Relaxed point defects in Ba3ZrPtSe4S2 (Cc)

Each is one defect in a periodic cell, named by the atoms that it adds and removes. Nearby atoms may have rearranged, and its site needn't be the most stable one. Unless it was free, the lattice is the bulk crystal's, which may come from another functional.

Na in place of one Ba atom (Ba17NaPt6S12Se24Zr6, charge -1), relaxed in r2SCAN:
66
Lattice="0 12.4589 0 6.86 6.2295 -8.5238 -10.9731 0 -8.6696" pbc="T T T"
Pt -3.689 16.1 -15.893
Ba -4.344 7.908 -15.13
S -1.273 8.353 -14.805
Ba -2.239 11.74 -14.004
Se -2.963 17.59 -14.022
Se -5.15 10.471 -13.228
Se 0.811 16.735 -13.212
Zr -1.735 15.549 -12.783
S -3.78 14.199 -12.44
Se -0.073 13.511 -12.161
Se -6.023 7.261 -12.149
Ba -6.885 13.276 -12.042
Ba -0.863 7.025 -11.933
Pt -4.133 8.809 -11.622
Pt 1.824 15.048 -11.643
Se -8.053 3.922 -11.214
Se -2.106 10.172 -11.183
Ba -4.779 4.565 -10.786
Ba 1.159 10.77 -10.829
S -7.679 10.342 -10.586
S -1.727 16.566 -10.562
S 4.22 10.346 -10.498
Ba -8.656 6.943 -9.752
Se 2.517 13.559 -9.786
Se -9.391 1.112 -9.729
Ba 3.341 6.993 -9.676
Se -3.391 7.386 -9.71
Ba -2.603 13.238 -9.704
Se 0.396 8.236 -8.919
Se -5.586 14.439 -8.927
Se 6.244 14.433 -8.786
Zr -8.128 3.152 -8.489
Zr -2.059 9.427 -8.425
Zr 3.605 15.585 -8.449
S -10.197 4.486 -8.197
S 1.733 4.656 -8.214
S -4.163 10.734 -8.148
Se -6.496 5.208 -7.852
Se -0.474 11.512 -7.8
Ba -1.294 5.349 -7.663
Ba -7.248 11.66 -7.717
Se 5.372 17.589 -7.748
Ba 4.518 11.675 -7.609
Pt -4.605 3.648 -7.317
Pt 1.339 9.891 -7.278
Se -8.502 8.525 -6.958
Se -2.562 2.315 -6.89
Se 3.36 8.518 -6.835
Ba -5.192 7.942 -6.595
S -2.125 8.313 -6.264
S 3.519 14.559 -6.25
Na 0.754 14.041 -6.09
Se -3.885 5.111 -5.428
Ba 2.815 5.427 -5.409
Se 2.007 11.326 -5.357
Ba -3.097 11.776 -5.44
Se -0.078 4.156 -4.658
Zr -2.6 3.072 -4.188
Zr 3.282 9.307 -4.127
S -4.667 1.732 -3.863
S 1.258 7.922 -3.8
Se -0.997 13.477 -3.489
Ba -1.771 7.002 -3.395
Pt 0.887 2.554 -2.979
Se -3 10.152 -2.657
Ba 0.226 10.743 -2.168

Na in place of one Ba atom (Ba17NaPt6S12Se24Zr6, charge +1), loosely relaxed in r2SCAN:
66
Lattice="0 12.4589 0 6.86 6.2295 -8.5238 -10.9731 0 -8.6696" pbc="T T T"
Pt -3.671 16.071 -15.879
Ba -4.363 7.957 -15.153
S -1.309 8.421 -14.817
Se -3.014 17.635 -14.081
Ba -2.146 11.588 -13.968
Se -5.102 10.464 -13.148
Zr -1.937 15.516 -13.051
Se 0.644 16.733 -12.668
S -3.852 14.289 -12.303
Se -6.002 7.24 -12.183
Na -1.086 7.522 -12.1
Ba -6.911 13.251 -12.006
Se -0.249 13.584 -11.926
Pt -4.122 8.753 -11.579
Pt 1.776 14.966 -11.469
Se -8.031 3.935 -11.238
S -1.038 4.75 -11.236
Se -2.153 10.146 -11.075
Ba -4.795 4.579 -10.806
Ba 1.122 10.732 -10.772
S -7.685 10.298 -10.562
S 4.199 10.278 -10.496
Ba -8.571 6.956 -9.818
Se -9.405 1.111 -9.741
Ba 3.214 6.929 -9.706
Se -3.348 7.257 -9.72
Ba -2.829 12.994 -9.661
Se 2.564 13.471 -9.647
Se -5.617 14.453 -8.928
Se 0.365 8.246 -8.832
Se 6.338 14.405 -8.833
Zr -8.163 3.168 -8.521
Zr -2.189 9.286 -8.389
Zr 3.798 15.556 -8.426
S -10.173 4.551 -8.211
S 1.749 4.449 -8.141
Se -6.465 5.202 -7.867
S -4.321 10.59 -7.932
Se 5.443 17.607 -7.797
Ba -1.238 5.47 -7.678
Se -0.591 11.387 -7.749
Ba -7.322 11.736 -7.74
Ba 4.602 11.637 -7.604
Pt -4.567 3.663 -7.367
Pt 1.33 9.886 -7.226
Se -2.519 2.325 -6.991
Se -8.457 8.491 -6.984
Se 3.38 8.539 -6.859
Ba 0.722 14.12 -6.53
Ba -5.226 7.838 -6.394
S -2.165 8.248 -6.195
S 3.785 14.561 -6.209
Se -3.858 5.085 -5.446
Ba 2.846 5.475 -5.414
Ba -3.079 11.774 -5.385
Se 2.068 11.355 -5.335
Se -0.08 4.209 -4.614
Zr -2.657 3.047 -4.181
Zr 3.313 9.306 -4.133
S -4.68 1.692 -3.923
S 1.282 7.932 -3.849
Se -0.963 13.488 -3.546
Ba -1.718 6.933 -3.338
Pt 0.905 2.569 -2.991
Se -3.011 10.073 -2.631
Ba 0.243 10.73 -2.243

Na in place of one Ba atom (Ba17NaPt6S12Se24Zr6, atomic moments summing to 0.7 μB), loosely relaxed in r2SCAN:
66
Lattice="0 12.4589 0 6.86 6.2295 -8.5238 -10.9731 0 -8.6696" pbc="T T T"
Pt -3.696 16.067 -15.931
Ba -4.32 7.957 -15.296
S -1.254 8.392 -14.853
Ba -2.134 11.679 -14.064
Se -3.032 17.541 -14.046
Se -5.063 10.459 -13.251
Se 0.813 16.744 -13.207
Zr -1.743 15.506 -12.81
S -3.736 14.121 -12.467
Se -5.964 7.302 -12.214
Ba -1.164 6.956 -12.061
Se -0.067 13.512 -12.134
Ba -6.819 13.247 -12.005
Pt -4.118 8.829 -11.604
Pt 1.803 15.077 -11.59
Se -8.014 3.898 -11.346
Se -2.046 10.18 -11.196
Ba -4.829 4.493 -10.903
S -7.641 10.344 -10.656
Ba 1.235 10.884 -10.695
S 1.422 7.815 -10.649
S -1.766 16.504 -10.556
Se -9.359 1.093 -9.751
Ba -8.581 6.947 -9.848
Se -3.507 7.302 -9.709
Ba -2.611 13.305 -9.677
Se 2.501 13.644 -9.665
Na 3.384 6.511 -9.471
Se -5.565 14.423 -8.956
Se 6.327 14.437 -8.906
Se 0.356 8.19 -8.686
Zr -8.11 3.112 -8.606
Zr -2.357 9.428 -8.641
Zr 3.779 15.636 -8.405
S -10.121 4.52 -8.27
S -4.292 10.777 -8.188
S 1.714 4.467 -8.068
Se -6.446 5.185 -7.944
Se -0.567 11.411 -7.818
Se 5.438 17.654 -7.808
Ba -1.434 5.347 -7.702
Ba -7.339 11.658 -7.748
Ba 4.699 11.716 -7.635
Pt -4.632 3.607 -7.285
Pt 1.377 9.925 -7.293
Se -8.497 8.503 -6.99
Se 3.427 8.574 -6.991
Se -2.721 2.186 -6.634
Ba -5.213 7.852 -6.5
Ba 0.754 14.167 -6.485
S -2.107 8.312 -6.416
S 3.826 14.559 -6.221
Ba 2.938 5.573 -5.468
Se 2.103 11.392 -5.418
Ba -3.007 11.521 -5.448
Se -3.976 4.935 -5.297
Se -0.013 4.546 -4.744
Zr 3.325 9.329 -4.216
Zr -2.089 3.293 -4.112
S 1.301 7.978 -3.896
Se -1.123 13.444 -3.487
Ba -1.809 7.183 -3.427
Pt 0.803 2.616 -3.143
Se -3.046 10.209 -2.58
Ba 0.274 10.794 -2.204
S -2.541 4.344 -2.015

Na in place of one Ba atom (Ba17NaPt6S12Se24Zr6, charge +2, atomic moments summing to 0.7 μB), loosely relaxed in r2SCAN:
66
Lattice="0 12.4589 0 6.86 6.2295 -8.5238 -10.9731 0 -8.6696" pbc="T T T"
Pt -3.72 16.082 -15.835
Ba -4.286 7.872 -15.06
S -1.223 8.315 -14.817
Ba -2.165 11.698 -13.993
Se -2.963 17.562 -13.985
Se -5.084 10.459 -13.179
Se 0.825 16.691 -13.172
Zr -7.652 9.418 -12.781
Zr -1.716 15.519 -12.766
S -3.737 14.141 -12.454
Se -6.058 7.33 -12.069
Se -0.001 13.506 -12.129
Ba -0.857 6.983 -11.914
Ba -6.715 13.185 -11.871
Pt -4.111 8.799 -11.575
Pt 1.852 15.062 -11.579
Se -8.012 3.854 -11.288
Se -2.047 10.109 -11.178
Ba -4.766 4.549 -10.85
Ba 1.165 10.695 -10.794
S -7.65 10.439 -10.552
S 4.259 10.277 -10.52
S -1.714 16.531 -10.545
Se -9.381 1.138 -9.757
Ba -8.63 6.928 -9.751
Se 2.644 13.449 -9.846
Ba 3.433 7.127 -9.654
Se -3.382 7.336 -9.696
Ba -2.524 13.221 -9.721
Se -5.52 14.415 -8.918
Se 0.454 8.176 -8.763
Zr 3.768 15.559 -8.849
Se 6.17 14.398 -8.649
Zr -8.029 3.138 -8.47
Zr -2.101 9.391 -8.447
S -10.114 4.453 -8.216
S -4.169 10.719 -8.208
S 1.671 4.382 -8.02
Se -6.441 5.19 -7.875
Se -0.442 11.442 -7.801
Ba -1.446 5.39 -7.676
Ba 4.665 11.493 -7.719
Ba -7.228 11.644 -7.656
Se 5.319 17.553 -7.707
Pt -4.587 3.625 -7.285
Pt 1.427 9.916 -7.22
Se -8.515 8.521 -6.96
Se -2.513 2.315 -6.892
Se 3.437 8.548 -6.777
S 2.393 15.343 -6.745
Ba -5.215 7.942 -6.612
S -2.171 8.355 -6.246
Na 0.343 13.706 -6.051
Ba -3.134 11.786 -5.529
Se -3.921 5.116 -5.404
Se 2.238 11.523 -5.45
Ba 2.754 5.668 -5.33
Se -0.109 4.145 -4.522
Zr -2.704 3.037 -4.239
S -4.699 1.675 -3.855
S 1.242 8.09 -3.764
Ba -1.752 6.98 -3.495
Se -1.012 13.456 -3.5
Pt 0.919 2.501 -3.018
Se -3.058 10.329 -2.712
Ba 0.262 10.786 -2.128

Na in place of one Ba atom (Ba17NaPt6S12Se24Zr6, charge +3), loosely relaxed in r2SCAN:
66
Lattice="0 12.4589 0 6.86 6.2295 -8.5238 -10.9731 0 -8.6696" pbc="T T T"
Pt -3.851 16.079 -15.78
Ba -4.254 7.913 -15.075
S -1.201 8.365 -14.817
Ba -2.182 11.789 -14.06
Se -2.993 17.599 -14.012
Se -5.093 10.573 -13.235
Se 0.855 16.742 -13.212
Zr -1.683 15.561 -12.818
Zr -7.481 9.46 -12.652
S -3.716 14.216 -12.496
Se -0.015 13.491 -12.298
Se -6.082 7.359 -12.002
Ba -0.846 7.005 -11.944
Ba -6.681 13.282 -11.848
Pt -4.164 8.893 -11.599
Pt 1.737 15.072 -11.547
Se -8.014 3.906 -11.312
Se -2.059 10.142 -11.245
Ba -4.743 4.549 -10.9
Ba 1.226 10.765 -10.946
Se 3.467 16.536 -10.599
S -1.672 16.564 -10.593
S -7.67 10.543 -10.525
Ba -8.744 6.944 -9.77
Se -3.404 7.395 -9.763
Ba -2.511 13.242 -9.807
Se -9.457 1.224 -9.742
Ba 3.556 7.262 -9.673
Se 2.388 13.568 -9.705
Se -5.521 14.431 -8.967
Se 0.497 8.21 -8.821
Se 6.069 14.395 -8.623
Zr -7.981 3.165 -8.486
Zr -2.133 9.45 -8.528
S -10.067 4.491 -8.234
S -4.115 10.825 -8.178
Zr 3.569 15.312 -8.14
Se -0.428 11.453 -7.951
Se -6.436 5.253 -7.943
Ba 4.787 11.397 -7.901
Ba -1.475 5.43 -7.772
Ba -7.175 11.739 -7.622
Pt -4.611 3.647 -7.355
Pt 1.483 9.988 -7.388
Se 5.063 17.475 -7.437
S 1.242 3.887 -7.103
Se -2.567 2.267 -6.997
Se -8.559 8.638 -7.043
Se 3.463 8.619 -6.781
Ba -5.232 8 -6.692
Na 0.382 13.785 -6.389
S -2.164 8.41 -6.293
S 3.365 13.519 -6.19
Se 2.093 11.544 -5.633
Se -3.87 5.138 -5.508
Ba -3.014 11.564 -5.373
Ba 2.707 5.887 -5.256
Se 0.206 3.953 -4.897
Zr -2.72 2.978 -4.451
S -4.652 1.692 -3.862
S 1.197 8.391 -3.808
Se -0.952 13.44 -3.631
Ba -1.964 7.253 -3.434
Pt 0.996 2.469 -3.146
S -2.376 4.23 -2.335
Ba 0.189 10.817 -1.888
